Relaxed structures: Pm-3m CsCl(110) on Amm2 BaTiO3(010)

1 cell of CsCl(110) on 1 of BaTiO3(010), with [001] along [100]; the film is strained by −1.8% and −2.9% in the plane and +1.6% along its normal. The learned potential PET-MAD placed the film on the substrate, for up to three pairs of terminations. DFT then relaxed up to 6 Å on each side of the interface, with the rest of the substrate held and the rest of the film rigid, and the same atoms of each slab alone.

The interface (7 Ba, 7 Cl, 7 Cs, 21 O and 7 Ti atoms), relaxed in r2SCAN+rVV10:
49
Lattice="3.9716 0 0 0 5.6833 0 0 0 53.76" pbc="T T F"
O 1.984 1.417 7.358
Ba 0.003 0.006 8.418
O 3.967 3.015 8.515
Ti 1.995 2.628 8.601
O 1.982 4.432 9.901
O 1.986 1.513 10.021
Ti 1.992 5.599 11.347
O 3.968 0.065 11.351
Ba 0.003 2.854 11.401
O 1.986 1.513 12.811
O 1.986 4.354 12.764
Ba 0 0.007 14.205
Ti 1.986 2.783 14.205
O 0 2.919 14.205
O 1.986 1.513 15.599
O 1.986 4.354 15.645
O 0 0.078 17.039
Ba 0 2.849 17.039
Ti 1.986 5.625 17.039
O 1.986 4.354 18.433
O 1.986 1.513 18.479
Ba 0 0.007 19.873
Ti 1.986 2.783 19.873
O 0 2.919 19.873
O 1.991 1.521 21.25
O 1.993 4.351 21.349
O 0.033 0.082 22.732
Ba 3.961 2.871 22.68
Ti 1.926 5.626 22.74
O 1.997 1.538 24.053
O 1.998 4.46 24.201
Ti 1.979 2.7 25.444
O 0.012 3.018 25.52
Ba 3.967 5.678 25.706
O 1.994 1.537 26.741
Cl 1.99 4.621 28.366
Cs 0.006 1.942 28.846
Cs 0 4.753 31.614
Cl 1.986 1.909 31.739
Cs 3.97 1.914 34.6
Cl 1.984 4.756 34.6
Cl 1.984 1.914 37.539
Cs 3.97 4.756 37.539
Cs 3.97 1.914 40.479
Cl 1.984 4.756 40.479
Cs 0.005 4.761 43.433
Cl 1.982 1.917 43.455
Cl 1.983 4.753 46.344
Cs 0.001 1.913 46.366

The strained slab of Pm-3m CsCl(110) alone (7 Cl and 7 Cs atoms), relaxed in r2SCAN+rVV10:
14
Lattice="3.9716 0 0 0 5.6833 0 0 0 30.72" pbc="T T F"
Cs 0.003 1.921 6.527
Cl 1.982 4.759 6.548
Cl 1.977 1.92 9.442
Cs 0.004 4.764 9.46
Cs 3.964 1.925 12.427
Cl 1.978 4.766 12.427
Cl 1.978 1.925 15.367
Cs 3.964 4.766 15.367
Cs 3.964 1.925 18.306
Cl 1.978 4.766 18.306
Cl 1.976 1.927 21.282
Cs 3.971 4.772 21.26
Cs 3.967 1.924 24.193
Cl 1.978 4.763 24.171
